Relaxed structures from a DFT study of SiHCl3 adsorbed on 4H-SiC(0001), with one OH on each top Si atom

They can include metastable forms and reference structures, such as a clean host or a free molecule. Learned potentials proposed many of the starting structures, and made any amorphous part.

A slab (C48Cl3H25O12Si49), relaxed in r2SCAN+rVV10 with the first 36 atoms held:
137
Lattice="10.6518 0 0 -5.3259 9.2248 0 0 0 32" pbc="T T F"
H 0 0 5
H 5.326 0 5
H 2.663 1.538 5
H 7.989 1.538 5
H 0 3.075 5
H 5.326 3.075 5
H -2.663 4.613 5
H 2.663 4.613 5
H 0 6.15 5
H 5.326 6.15 5
H -2.663 7.688 5
H 2.663 7.688 5
C 0 0 6.098
C 5.326 0 6.098
C 2.663 1.537 6.098
C 7.989 1.537 6.098
C 0 3.075 6.098
C 5.326 3.075 6.098
C -2.663 4.612 6.098
C 2.663 4.612 6.098
C 0 6.15 6.098
C 5.326 6.15 6.098
C -2.663 7.687 6.098
C 2.663 7.687 6.098
Si 3.551 0 6.729
Si 8.877 0 6.729
Si 0.888 1.537 6.729
Si 6.213 1.537 6.729
Si -1.775 3.075 6.729
Si 3.551 3.075 6.729
Si 0.888 4.612 6.729
Si 6.213 4.612 6.729
Si -1.775 6.15 6.729
Si 3.551 6.15 6.729
Si -4.438 7.687 6.729
Si 0.888 7.687 6.729
C 3.551 0.001 8.617
C 8.877 0.001 8.617
C 0.888 1.536 8.617
C 6.214 1.536 8.617
C -1.775 3.076 8.617
C 3.551 3.076 8.617
C 0.888 4.611 8.617
C 6.214 4.611 8.617
C -1.775 6.151 8.617
C 3.551 6.151 8.617
C -4.438 7.686 8.617
C 0.888 7.686 8.617
Si 2.663 1.539 9.246
Si 7.989 1.539 9.246
Si 0 3.073 9.246
Si 5.326 3.073 9.246
Si -2.663 4.614 9.246
Si 2.663 4.614 9.246
Si 0 6.148 9.246
Si 5.326 6.148 9.246
Si -2.663 7.689 9.246
Si 2.663 7.689 9.246
Si -5.326 9.223 9.246
Si 0 9.223 9.246
C 2.663 1.542 11.129
C 7.989 1.542 11.13
C 0 3.07 11.129
C 5.326 3.07 11.129
C -2.663 4.617 11.129
C 2.663 4.617 11.13
C 0 6.145 11.13
C 5.326 6.145 11.13
C -2.663 7.691 11.129
C 2.663 7.691 11.13
C 0.001 9.22 11.129
C 5.326 9.22 11.13
Si 1.775 0.006 11.764
Si 7.102 0.006 11.765
Si 4.439 1.531 11.763
Si 9.764 1.531 11.764
Si 1.776 3.081 11.764
Si 7.102 3.081 11.764
Si -0.888 4.606 11.764
Si 4.439 4.606 11.764
Si -3.551 6.156 11.765
Si 1.776 6.156 11.765
Si -0.888 7.681 11.764
Si 4.439 7.68 11.765
C 1.781 0.016 13.655
C 7.107 0.016 13.657
C 4.445 1.52 13.654
C 9.77 1.52 13.657
C 1.781 3.091 13.655
C 7.108 3.091 13.656
C -0.882 4.595 13.655
C 4.444 4.595 13.656
C -3.545 6.166 13.657
C 1.781 6.166 13.657
C -0.883 7.671 13.655
C 4.444 7.669 13.657
Si 2.676 1.556 14.262
Si 8.002 1.557 14.266
Si 0.013 3.056 14.264
Si 5.339 3.055 14.264
Si -2.65 4.631 14.265
Si 2.675 4.631 14.265
Si 0.011 6.131 14.264
Si 5.338 6.129 14.267
Si -2.651 7.707 14.265
Si 2.675 7.706 14.266
Si -5.314 9.205 14.265
Si 0.012 9.205 14.265
O 2.789 1.621 15.909
O 8.103 1.633 15.915
O 0.118 2.985 15.911
O 5.445 2.979 15.912
O -2.547 4.707 15.914
O 2.787 4.704 15.912
O 0.106 6.058 15.912
O 5.439 6.051 15.916
O -2.551 7.782 15.915
O 2.778 7.783 15.916
O -5.212 9.128 15.915
O 0.117 9.129 15.914
H 1.979 1.938 16.339
H 7.303 2 16.323
H -0.678 2.623 16.332
H 4.643 2.626 16.33
H 1.991 5.057 16.341
H 7.307 5.079 16.323
H -0.688 5.675 16.318
H 4.643 5.675 16.324
H 1.978 8.149 16.325
H -3.349 8.153 16.323
H -0.686 8.771 16.326
H 4.64 8.758 16.321
Cl 1.108 1.573 18.868
Cl 1.048 4.894 18.911
Cl 3.953 3.286 18.97
Si 2.018 3.242 19.584
H 1.977 3.222 21.05

A slab (C48Cl3H25O12Si49), relaxed in r2SCAN+rVV10 with the first 36 atoms held:
137
Lattice="10.6518 0 0 -5.3259 9.2248 0 0 0 32" pbc="T T F"
H 0 0 5
H 5.326 0 5
H 2.663 1.538 5
H 7.989 1.538 5
H 0 3.075 5
H 5.326 3.075 5
H -2.663 4.613 5
H 2.663 4.613 5
H 0 6.15 5
H 5.326 6.15 5
H -2.663 7.688 5
H 2.663 7.688 5
C 0 0 6.098
C 5.326 0 6.098
C 2.663 1.537 6.098
C 7.989 1.537 6.098
C 0 3.075 6.098
C 5.326 3.075 6.098
C -2.663 4.612 6.098
C 2.663 4.612 6.098
C 0 6.15 6.098
C 5.326 6.15 6.098
C -2.663 7.687 6.098
C 2.663 7.687 6.098
Si 3.551 0 6.729
Si 8.877 0 6.729
Si 0.888 1.537 6.729
Si 6.213 1.537 6.729
Si -1.775 3.075 6.729
Si 3.551 3.075 6.729
Si 0.888 4.612 6.729
Si 6.213 4.612 6.729
Si -1.775 6.15 6.729
Si 3.551 6.15 6.729
Si -4.438 7.687 6.729
Si 0.888 7.687 6.729
C 3.551 0.001 8.617
C 8.877 0.001 8.617
C 0.888 1.536 8.617
C 6.214 1.536 8.617
C -1.775 3.076 8.617
C 3.551 3.076 8.617
C 0.888 4.611 8.617
C 6.214 4.611 8.617
C -1.775 6.151 8.617
C 3.551 6.151 8.617
C -4.438 7.686 8.617
C 0.888 7.686 8.617
Si 2.663 1.539 9.246
Si 7.989 1.539 9.246
Si 0 3.073 9.246
Si 5.326 3.073 9.246
Si -2.663 4.614 9.246
Si 2.663 4.614 9.246
Si 0 6.148 9.246
Si 5.326 6.148 9.246
Si -2.663 7.689 9.246
Si 2.663 7.689 9.246
Si -5.326 9.223 9.246
Si 0 9.223 9.246
C 2.663 1.542 11.129
C 7.989 1.542 11.13
C 0 3.07 11.129
C 5.326 3.07 11.13
C -2.663 4.616 11.13
C 2.663 4.617 11.129
C 0 6.145 11.13
C 5.326 6.145 11.129
C -2.663 7.691 11.129
C 2.663 7.692 11.129
C 0 9.22 11.13
C 5.326 9.22 11.129
Si 1.775 0.006 11.764
Si 7.101 0.006 11.765
Si 4.438 1.531 11.764
Si 9.765 1.531 11.764
Si 1.775 3.081 11.763
Si 7.101 3.081 11.765
Si -0.888 4.606 11.765
Si 4.438 4.606 11.764
Si -3.55 6.156 11.764
Si 1.776 6.156 11.764
Si -0.887 7.681 11.764
Si 4.439 7.681 11.764
C 1.781 0.016 13.655
C 7.106 0.016 13.657
C 4.443 1.52 13.655
C 9.77 1.52 13.655
C 1.78 3.092 13.654
C 7.107 3.091 13.657
C -0.882 4.595 13.657
C 4.444 4.595 13.656
C -3.545 6.166 13.656
C 1.781 6.166 13.656
C -0.882 7.67 13.656
C 4.445 7.67 13.655
Si 2.674 1.557 14.262
Si 8.002 1.556 14.265
Si 0.012 3.055 14.265
Si 5.337 3.055 14.266
Si -2.651 4.631 14.267
Si 2.675 4.631 14.265
Si 0.013 6.13 14.265
Si 5.338 6.13 14.265
Si -2.651 7.706 14.264
Si 2.676 7.706 14.264
Si -5.313 9.205 14.265
Si 0.012 9.206 14.265
O 2.772 1.636 15.911
O 8.117 1.625 15.912
O 0.115 2.977 15.914
O 5.438 2.98 15.914
O -2.55 4.709 15.916
O 2.773 4.707 15.914
O 0.12 6.055 15.914
O 5.441 6.052 15.914
O -2.549 7.781 15.912
O 2.791 7.776 15.911
O -5.21 9.127 15.914
O 0.109 9.134 15.914
H 1.975 2.013 16.317
H 7.314 1.96 16.342
H -0.683 2.604 16.321
H 4.645 2.607 16.329
H 1.972 5.076 16.319
H 7.301 5.074 16.323
H -0.681 5.701 16.33
H 4.642 5.685 16.323
H -3.348 8.147 16.323
H 1.995 8.124 16.343
H -0.692 8.771 16.324
H 4.641 8.761 16.322
Cl 3.725 0.248 18.869
Cl 1.243 7.762 18.934
Cl 6.622 1.864 19.002
Si 5.617 0.203 19.6
H 5.572 0.175 21.066

A slab (C48Cl3H25O12Si49), relaxed in r2SCAN+rVV10 with the first 36 atoms held:
137
Lattice="10.6518 0 0 -5.3259 9.2248 0 0 0 32" pbc="T T F"
H 0 0 5
H 5.326 0 5
H 2.663 1.538 5
H 7.989 1.538 5
H 0 3.075 5
H 5.326 3.075 5
H -2.663 4.613 5
H 2.663 4.613 5
H 0 6.15 5
H 5.326 6.15 5
H -2.663 7.688 5
H 2.663 7.688 5
C 0 0 6.098
C 5.326 0 6.098
C 2.663 1.537 6.098
C 7.989 1.537 6.098
C 0 3.075 6.098
C 5.326 3.075 6.098
C -2.663 4.612 6.098
C 2.663 4.612 6.098
C 0 6.15 6.098
C 5.326 6.15 6.098
C -2.663 7.687 6.098
C 2.663 7.687 6.098
Si 3.551 0 6.729
Si 8.877 0 6.729
Si 0.888 1.537 6.729
Si 6.213 1.537 6.729
Si -1.775 3.075 6.729
Si 3.551 3.075 6.729
Si 0.888 4.612 6.729
Si 6.213 4.612 6.729
Si -1.775 6.15 6.729
Si 3.551 6.15 6.729
Si -4.438 7.687 6.729
Si 0.888 7.687 6.729
C 3.551 0.001 8.617
C 8.877 0.001 8.617
C 0.888 1.536 8.617
C 6.214 1.536 8.617
C -1.775 3.076 8.617
C 3.551 3.076 8.617
C 0.888 4.611 8.617
C 6.214 4.611 8.617
C -1.775 6.151 8.617
C 3.551 6.151 8.617
C -4.438 7.686 8.617
C 0.888 7.686 8.617
Si 2.663 1.539 9.246
Si 7.989 1.539 9.246
Si 0 3.073 9.246
Si 5.326 3.073 9.246
Si -2.663 4.614 9.246
Si 2.663 4.614 9.246
Si 0 6.148 9.246
Si 5.326 6.148 9.246
Si -2.663 7.689 9.246
Si 2.663 7.689 9.246
Si -5.326 9.223 9.246
Si 0 9.223 9.246
C 2.664 1.542 11.129
C 7.989 1.542 11.13
C 0 3.07 11.129
C 5.327 3.07 11.13
C -2.663 4.617 11.13
C 2.663 4.617 11.129
C 0.001 6.145 11.129
C 5.326 6.145 11.13
C -2.662 7.691 11.13
C 2.663 7.692 11.129
C 0.001 9.22 11.13
C 5.327 9.22 11.129
Si 1.776 0.007 11.764
Si 7.102 0.007 11.765
Si 4.439 1.531 11.764
Si 9.765 1.531 11.765
Si 1.776 3.081 11.764
Si 7.102 3.081 11.765
Si -0.887 4.606 11.764
Si 4.439 4.606 11.764
Si -3.55 6.156 11.765
Si 1.776 6.156 11.764
Si -0.887 7.681 11.764
Si 4.439 7.681 11.764
C 1.782 0.017 13.654
C 7.107 0.017 13.657
C 4.444 1.521 13.656
C 9.77 1.52 13.657
C 1.781 3.091 13.655
C 7.108 3.092 13.658
C -0.882 4.595 13.656
C 4.444 4.595 13.656
C -3.545 6.167 13.658
C 1.781 6.167 13.655
C -0.881 7.67 13.655
C 4.444 7.671 13.655
Si 2.676 1.557 14.265
Si 8.002 1.557 14.267
Si 0.013 3.055 14.265
Si 5.339 3.055 14.265
Si -2.65 4.633 14.267
Si 2.674 4.631 14.263
Si 0.013 6.13 14.265
Si 5.337 6.131 14.265
Si -2.649 7.708 14.264
Si 2.675 7.706 14.265
Si -5.312 9.204 14.264
Si 0.013 9.205 14.265
O 2.778 1.635 15.914
O 8.104 1.633 15.916
O 0.114 2.977 15.915
O 5.442 2.98 15.915
O -2.539 4.707 15.915
O 2.773 4.703 15.911
O 0.113 6.052 15.914
O 5.428 6.06 15.915
O -2.54 7.786 15.912
O 2.776 7.777 15.913
O -5.199 9.126 15.912
O 0.112 9.128 15.915
H 1.977 1.999 16.323
H 7.306 2.003 16.326
H -0.685 2.606 16.322
H 4.644 2.611 16.325
H 1.982 5.085 16.323
H 7.324 5.077 16.341
H -0.683 5.672 16.318
H 4.637 5.666 16.319
H -3.34 8.142 16.33
H 1.981 8.146 16.328
H 4.669 8.742 16.335
H -0.687 8.757 16.321
Cl 4.371 4.846 18.887
Cl -3.343 6.404 18.896
Cl 4.491 8.162 19.038
Si 5.406 6.439 19.605
H 5.437 6.374 21.07

A slab (C48Cl3H25O12Si49), relaxed in r2SCAN+rVV10 with the first 36 atoms held:
137
Lattice="10.6518 0 0 -5.3259 9.2248 0 0 0 32" pbc="T T F"
H 0 0 5
H 5.326 0 5
H 2.663 1.538 5
H 7.989 1.538 5
H 0 3.075 5
H 5.326 3.075 5
H -2.663 4.613 5
H 2.663 4.613 5
H 0 6.15 5
H 5.326 6.15 5
H -2.663 7.688 5
H 2.663 7.688 5
C 0 0 6.098
C 5.326 0 6.098
C 2.663 1.537 6.098
C 7.989 1.537 6.098
C 0 3.075 6.098
C 5.326 3.075 6.098
C -2.663 4.612 6.098
C 2.663 4.612 6.098
C 0 6.15 6.098
C 5.326 6.15 6.098
C -2.663 7.687 6.098
C 2.663 7.687 6.098
Si 3.551 0 6.729
Si 8.877 0 6.729
Si 0.888 1.537 6.729
Si 6.213 1.537 6.729
Si -1.775 3.075 6.729
Si 3.551 3.075 6.729
Si 0.888 4.612 6.729
Si 6.213 4.612 6.729
Si -1.775 6.15 6.729
Si 3.551 6.15 6.729
Si -4.438 7.687 6.729
Si 0.888 7.687 6.729
C 3.551 0.001 8.617
C 8.877 0.001 8.617
C 0.888 1.536 8.617
C 6.213 1.536 8.617
C -1.775 3.076 8.617
C 3.551 3.076 8.617
C 0.888 4.611 8.617
C 6.214 4.611 8.617
C -1.775 6.151 8.617
C 3.551 6.151 8.617
C -4.438 7.686 8.617
C 0.888 7.686 8.617
Si 2.663 1.539 9.246
Si 7.989 1.539 9.246
Si 0 3.073 9.246
Si 5.326 3.074 9.246
Si -2.663 4.614 9.246
Si 2.663 4.614 9.247
Si 0 6.148 9.246
Si 5.326 6.148 9.246
Si -2.663 7.689 9.246
Si 2.663 7.689 9.246
Si -5.326 9.223 9.246
Si 0 9.223 9.246
C 2.663 1.542 11.13
C 7.989 1.542 11.129
C 0 3.07 11.13
C 5.326 3.071 11.129
C -2.663 4.617 11.129
C 2.663 4.617 11.13
C 0 6.145 11.129
C 5.326 6.145 11.13
C -2.663 7.692 11.129
C 2.663 7.692 11.13
C 0 9.22 11.129
C 5.326 9.22 11.129
Si 1.776 0.006 11.764
Si 7.101 0.006 11.764
Si 4.439 1.531 11.764
Si 9.764 1.531 11.764
Si 1.775 3.081 11.765
Si 7.101 3.082 11.763
Si -0.888 4.606 11.764
Si 4.438 4.606 11.765
Si -3.55 6.156 11.764
Si 1.776 6.156 11.765
Si -0.887 7.681 11.764
Si 4.439 7.681 11.765
C 1.781 0.017 13.656
C 7.107 0.017 13.655
C 4.445 1.52 13.655
C 9.769 1.52 13.655
C 1.78 3.091 13.658
C 7.106 3.093 13.654
C -0.883 4.595 13.656
C 4.443 4.596 13.658
C -3.545 6.167 13.656
C 1.781 6.167 13.657
C -0.881 7.67 13.654
C 4.444 7.67 13.657
Si 2.676 1.556 14.264
Si 8 1.558 14.262
Si 0.011 3.055 14.266
Si 5.338 3.055 14.264
Si -2.651 4.632 14.264
Si 2.675 4.631 14.268
Si 0.012 6.13 14.265
Si 5.339 6.131 14.266
Si -2.649 7.707 14.264
Si 2.675 7.707 14.265
Si -5.313 9.206 14.264
Si 0.013 9.205 14.265
O 2.791 1.624 15.912
O 8.093 1.638 15.91
O 0.111 2.981 15.914
O 5.441 2.977 15.914
O -2.553 4.707 15.914
O 2.775 4.708 15.917
O 0.115 6.051 15.914
O 5.446 6.056 15.915
O -2.536 7.777 15.911
O 2.779 7.785 15.914
O -5.209 9.136 15.912
O 0.115 9.127 15.914
H 1.995 1.971 16.343
H 7.298 2.022 16.313
H -0.682 2.607 16.331
H 4.645 2.6 16.321
H 1.973 5.074 16.324
H 7.3 5.079 16.319
H -0.683 5.681 16.323
H 4.646 5.699 16.331
H -3.328 8.137 16.339
H 1.982 8.154 16.325
H -0.686 8.76 16.322
H 4.645 8.772 16.328
Cl 9.214 0.574 18.854
Cl 1.472 2.16 19.013
Cl -3.938 8.059 18.972
Si 0.443 0.514 19.612
H 0.378 0.498 21.077
